Relaxed structures: Fm-3m NaCl(100) on R-3m NaInS2(10-14)

2 cells of NaCl(100) on 1 of NaInS2(10-14), with [011] along [1-210]; the film is strained by +0.7% and −3.0% in the plane and +0.7% along its normal. The learned potential PET-MAD placed the film on the substrate, for up to three pairs of terminations. DFT then relaxed up to 6 Å on each side of the interface, with the rest of the substrate held and the rest of the film rigid, and the same atoms of each slab alone.

The interface (14 Cl, 7 In, 21 Na and 14 S atoms), relaxed in r2SCAN+rVV10:
56
Lattice="3.8076 0 0 0 7.9018 0 0 0 50.4" pbc="T T F"
S 1.908 6.941 7.034
Na 0.003 4.764 7.194
S 1.902 2.556 7.333
In 0.003 0.693 7.47
Na 1.904 6.601 9.943
S 0 0.837 10.005
In 1.904 2.686 9.982
S 0 4.488 10.074
S 1.904 2.686 12.641
Na 0 0.563 12.74
In 0 4.514 12.74
S 1.904 6.342 12.839
S 0 4.521 15.381
Na 1.904 2.398 15.48
In 1.904 6.348 15.48
S 0 0.275 15.579
S 1.904 6.355 18.121
In 0 0.281 18.22
Na 0 4.232 18.22
S 1.904 2.109 18.319
S 3.807 0.307 20.894
In 1.903 2.114 20.966
S 3.807 3.936 20.991
Na 1.903 6.083 20.984
In 3.807 4.07 23.572
S 1.903 2.229 23.656
Na 3.807 0.028 23.785
S 1.903 5.778 23.793
Na 1.901 1.989 26.544
Cl 3.804 0.035 26.573
Cl 3.805 3.948 26.56
Na 1.901 5.949 26.568
Na 3.803 0.031 29.353
Cl 1.899 2.005 29.361
Na 3.803 3.975 29.362
Cl 1.899 5.951 29.36
Cl 3.802 0.03 32.153
Na 1.898 2.005 32.153
Cl 3.802 3.981 32.153
Na 1.898 5.956 32.153
Na 3.802 0.03 34.947
Cl 1.898 2.005 34.947
Na 3.802 3.981 34.947
Cl 1.898 5.956 34.947
Cl 3.802 0.03 37.742
Na 1.898 2.005 37.742
Cl 3.802 3.981 37.742
Na 1.898 5.956 37.742
Cl 1.903 2.005 40.522
Cl 1.903 5.956 40.522
Na 0.005 0.034 40.553
Na 0.005 3.985 40.553
Na 1.902 2.004 43.272
Na 1.902 5.955 43.272
Cl 3.805 0.027 43.383
Cl 3.805 3.978 43.383

The strained slab of Fm-3m NaCl(100) alone (14 Cl and 14 Na atoms), relaxed in r2SCAN+rVV10:
28
Lattice="3.8076 0 0 0 7.9018 0 0 0 30.24" pbc="T T F"
Cl 3.804 0.035 6.686
Cl 3.804 3.987 6.687
Na 1.901 2.012 6.802
Na 1.901 5.962 6.801
Na 3.802 0.037 9.51
Cl 1.899 2.012 9.544
Na 3.803 3.987 9.511
Cl 1.899 5.963 9.545
Cl 3.801 0.038 12.323
Na 1.897 2.014 12.323
Cl 3.801 3.989 12.323
Na 1.897 5.964 12.323
Na 3.801 0.038 15.118
Cl 1.897 2.014 15.118
Na 3.801 3.989 15.118
Cl 1.897 5.964 15.118
Cl 3.801 0.038 17.912
Na 1.897 2.014 17.912
Cl 3.801 3.989 17.912
Na 1.897 5.964 17.912
Na 0.004 0.042 20.724
Cl 1.901 2.013 20.693
Na 0.004 3.993 20.724
Cl 1.901 5.964 20.693
Na 1.901 2.012 23.443
Na 1.901 5.963 23.443
Cl 3.804 0.035 23.554
Cl 3.804 3.986 23.554
